Relaxed structures from a DFT study of CH3COH adsorbed on Rh(111)

They can include metastable forms and reference structures, such as a clean host or a free molecule. Learned potentials proposed many of the starting structures, and made any amorphous part.

A slab (C2H4ORh64), relaxed in rev-vdW-DF2 with the first 32 atoms held:
71
Lattice="10.7803 0 0 -5.3901 9.336 0 0 0 25" pbc="T T F"
Rh 0 1.556 6
Rh 2.695 1.556 6
Rh 5.39 1.556 6
Rh 8.085 1.556 6
Rh -1.347 3.89 6
Rh 1.347 3.89 6
Rh 4.043 3.89 6
Rh 6.738 3.89 6
Rh -2.695 6.224 6
Rh 0 6.224 6
Rh 2.695 6.224 6
Rh 5.39 6.224 6
Rh -4.043 8.558 6
Rh -1.348 8.558 6
Rh 1.348 8.558 6
Rh 4.043 8.558 6
Rh 1.347 0.778 8.2
Rh 4.043 0.778 8.2
Rh 6.738 0.778 8.2
Rh 9.433 0.778 8.2
Rh 0 3.112 8.2
Rh 2.695 3.112 8.2
Rh 5.39 3.112 8.2
Rh 8.085 3.112 8.2
Rh -1.347 5.446 8.2
Rh 1.347 5.446 8.2
Rh 4.043 5.446 8.2
Rh 6.738 5.446 8.2
Rh -2.695 7.78 8.2
Rh 0 7.78 8.2
Rh 2.695 7.78 8.2
Rh 5.39 7.78 8.2
Rh 2.689 0.006 10.362
Rh 5.388 0.007 10.364
Rh 8.08 0.002 10.352
Rh 10.771 0.007 10.365
Rh -1.353 2.349 10.364
Rh 1.338 2.341 10.367
Rh 4.042 2.34 10.368
Rh 6.736 2.348 10.367
Rh -0.014 4.668 10.37
Rh 2.689 4.668 10.376
Rh 5.392 4.67 10.37
Rh 8.078 4.656 10.383
Rh -1.355 6.999 10.37
Rh 1.341 6.997 10.364
Rh 4.039 6.997 10.363
Rh 6.737 6.998 10.368
Rh 8.08 1.512 12.489
Rh -0.01 1.563 12.536
Rh 2.686 1.565 12.531
Rh 5.381 1.564 12.534
Rh 1.32 3.891 12.538
Rh 4.053 3.889 12.537
Rh 0.004 6.233 12.525
Rh 2.687 6.222 12.533
Rh 5.369 6.236 12.527
Rh -2.707 6.277 12.531
Rh -4.058 8.583 12.524
Rh -1.345 8.581 12.527
Rh 1.34 8.554 12.529
Rh 4.033 8.555 12.527
Rh -1.375 3.895 12.684
Rh 6.747 3.896 12.688
C 8.078 4.027 14.288
H -2.701 6.257 14.554
H 8.073 2.134 14.702
C -2.704 5.29 15.123
O 8.071 2.999 15.186
H -1.805 5.311 15.762
H 7.176 5.312 15.759

A slab (C2H4ORh64), relaxed in rev-vdW-DF2 with the first 32 atoms held:
71
Lattice="10.7803 0 0 -5.3901 9.336 0 0 0 25" pbc="T T F"
Rh 0 1.556 6
Rh 2.695 1.556 6
Rh 5.39 1.556 6
Rh 8.085 1.556 6
Rh -1.347 3.89 6
Rh 1.347 3.89 6
Rh 4.043 3.89 6
Rh 6.738 3.89 6
Rh -2.695 6.224 6
Rh 0 6.224 6
Rh 2.695 6.224 6
Rh 5.39 6.224 6
Rh -4.043 8.558 6
Rh -1.348 8.558 6
Rh 1.348 8.558 6
Rh 4.043 8.558 6
Rh 1.347 0.778 8.2
Rh 4.043 0.778 8.2
Rh 6.738 0.778 8.2
Rh 9.433 0.778 8.2
Rh 0 3.112 8.2
Rh 2.695 3.112 8.2
Rh 5.39 3.112 8.2
Rh 8.085 3.112 8.2
Rh -1.347 5.446 8.2
Rh 1.347 5.446 8.2
Rh 4.043 5.446 8.2
Rh 6.738 5.446 8.2
Rh -2.695 7.78 8.2
Rh 0 7.78 8.2
Rh 2.695 7.78 8.2
Rh 5.39 7.78 8.2
Rh 0 0.002 10.361
Rh 2.689 0.02 10.383
Rh 5.379 0.006 10.362
Rh 8.08 0.005 10.364
Rh -1.347 2.338 10.364
Rh 1.351 2.332 10.38
Rh 4.023 2.33 10.382
Rh 6.725 2.338 10.366
Rh -0.003 4.665 10.366
Rh 2.692 4.667 10.362
Rh 5.38 4.665 10.369
Rh 8.079 4.672 10.367
Rh -4.045 7.013 10.369
Rh -1.357 7.011 10.366
Rh 1.34 7.005 10.364
Rh 4.037 7.006 10.366
Rh -0.028 1.559 12.524
Rh 5.394 1.56 12.527
Rh 8.075 1.563 12.532
Rh -1.361 3.898 12.536
Rh 1.331 3.913 12.526
Rh 4.034 3.906 12.532
Rh 6.73 3.896 12.533
Rh -2.704 6.229 12.533
Rh -0.01 6.23 12.532
Rh 2.685 6.233 12.53
Rh 5.382 6.23 12.532
Rh -4.059 8.56 12.533
Rh -1.349 8.554 12.528
Rh 1.341 8.562 12.528
Rh 4.031 8.563 12.53
Rh 2.689 1.562 12.775
C 2.624 1.627 14.676
H 0.916 2.447 14.713
H 4.485 0.607 15.082
O 1.604 2.122 15.36
C 3.697 1.16 15.607
H 4.144 2.046 16.093
H 3.254 0.534 16.399

A slab (C2H4ORh64), relaxed in rev-vdW-DF2 with the first 32 atoms held:
71
Lattice="10.7803 0 0 -5.3901 9.336 0 0 0 25" pbc="T T F"
Rh 0 1.556 6
Rh 2.695 1.556 6
Rh 5.39 1.556 6
Rh 8.085 1.556 6
Rh -1.347 3.89 6
Rh 1.347 3.89 6
Rh 4.043 3.89 6
Rh 6.738 3.89 6
Rh -2.695 6.224 6
Rh 0 6.224 6
Rh 2.695 6.224 6
Rh 5.39 6.224 6
Rh -4.043 8.558 6
Rh -1.348 8.558 6
Rh 1.348 8.558 6
Rh 4.043 8.558 6
Rh 1.347 0.778 8.2
Rh 4.043 0.778 8.2
Rh 6.738 0.778 8.2
Rh 9.433 0.778 8.2
Rh 0 3.112 8.2
Rh 2.695 3.112 8.2
Rh 5.39 3.112 8.2
Rh 8.085 3.112 8.2
Rh -1.347 5.446 8.2
Rh 1.347 5.446 8.2
Rh 4.043 5.446 8.2
Rh 6.738 5.446 8.2
Rh -2.695 7.78 8.2
Rh 0 7.78 8.2
Rh 2.695 7.78 8.2
Rh 5.39 7.78 8.2
Rh 2.694 0.001 10.362
Rh 10.768 0.005 10.36
Rh 1.337 2.345 10.363
Rh 4.037 2.336 10.367
Rh 6.733 2.333 10.367
Rh 9.424 2.339 10.371
Rh -2.696 4.672 10.366
Rh -0.002 4.678 10.372
Rh 2.688 4.685 10.381
Rh 5.385 4.671 10.363
Rh -1.345 7.005 10.365
Rh 1.331 7.012 10.365
Rh 4.026 7.002 10.38
Rh 6.733 7.006 10.367
Rh -0.001 9.332 10.364
Rh 2.687 9.333 10.37
Rh 8.065 1.546 12.538
Rh -0.014 1.562 12.53
Rh 2.677 1.565 12.529
Rh 5.382 1.562 12.534
Rh -1.351 3.91 12.537
Rh 1.339 3.879 12.525
Rh 4.047 3.874 12.528
Rh 6.735 3.891 12.53
Rh -2.704 6.228 12.534
Rh 5.404 6.229 12.53
Rh -4.061 8.568 12.53
Rh -1.399 8.587 12.515
Rh 4.047 8.57 12.525
Rh 2.728 6.205 12.561
Rh 1.323 8.559 12.648
Rh -0.009 6.244 12.651
C 0.839 7.286 14.172
O 2.023 6.567 14.629
H 2.617 7.192 15.102
H -0.842 8.316 15.061
C 0.062 7.769 15.368
H -0.239 6.909 15.992
H 0.678 8.449 15.985

A slab (C2H4ORh64), relaxed in rev-vdW-DF2 with the first 32 atoms held:
71
Lattice="10.7803 0 0 -5.3901 9.336 0 0 0 25" pbc="T T F"
Rh 0 1.556 6
Rh 2.695 1.556 6
Rh 5.39 1.556 6
Rh 8.085 1.556 6
Rh -1.347 3.89 6
Rh 1.347 3.89 6
Rh 4.043 3.89 6
Rh 6.738 3.89 6
Rh -2.695 6.224 6
Rh 0 6.224 6
Rh 2.695 6.224 6
Rh 5.39 6.224 6
Rh -4.043 8.558 6
Rh -1.348 8.558 6
Rh 1.348 8.558 6
Rh 4.043 8.558 6
Rh 1.347 0.778 8.2
Rh 4.043 0.778 8.2
Rh 6.738 0.778 8.2
Rh 9.433 0.778 8.2
Rh 0 3.112 8.2
Rh 2.695 3.112 8.2
Rh 5.39 3.112 8.2
Rh 8.085 3.112 8.2
Rh -1.347 5.446 8.2
Rh 1.347 5.446 8.2
Rh 4.043 5.446 8.2
Rh 6.738 5.446 8.2
Rh -2.695 7.78 8.2
Rh 0 7.78 8.2
Rh 2.695 7.78 8.2
Rh 5.39 7.78 8.2
Rh 2.688 0.003 10.364
Rh 5.385 0.003 10.364
Rh 8.083 0.007 10.365
Rh 10.771 0.007 10.365
Rh 1.339 2.341 10.36
Rh 4.037 2.337 10.365
Rh 6.736 2.34 10.362
Rh -1.353 2.35 10.38
Rh -2.689 4.663 10.382
Rh -0.019 4.661 10.383
Rh 2.681 4.67 10.37
Rh 5.393 4.67 10.369
Rh -1.352 6.999 10.363
Rh 1.339 6.999 10.366
Rh 4.038 7.004 10.367
Rh 6.736 6.998 10.366
Rh 0.005 1.545 12.524
Rh 8.065 1.549 12.523
Rh 2.688 1.558 12.531
Rh 5.38 1.557 12.53
Rh 1.349 3.89 12.535
Rh 4.034 3.892 12.532
Rh 6.72 3.891 12.535
Rh -2.709 6.24 12.526
Rh -0.006 6.237 12.525
Rh 2.689 6.228 12.532
Rh 5.379 6.23 12.534
Rh -4.052 8.561 12.532
Rh -1.355 8.566 12.527
Rh 1.34 8.56 12.534
Rh 4.034 8.56 12.535
Rh -1.355 3.896 12.781
H 9.417 1.922 14.717
C -1.359 3.816 14.681
H -1.416 5.94 15.078
O -1.365 2.682 15.364
C -1.346 4.986 15.614
H -0.408 4.962 16.196
H -2.183 4.892 16.326
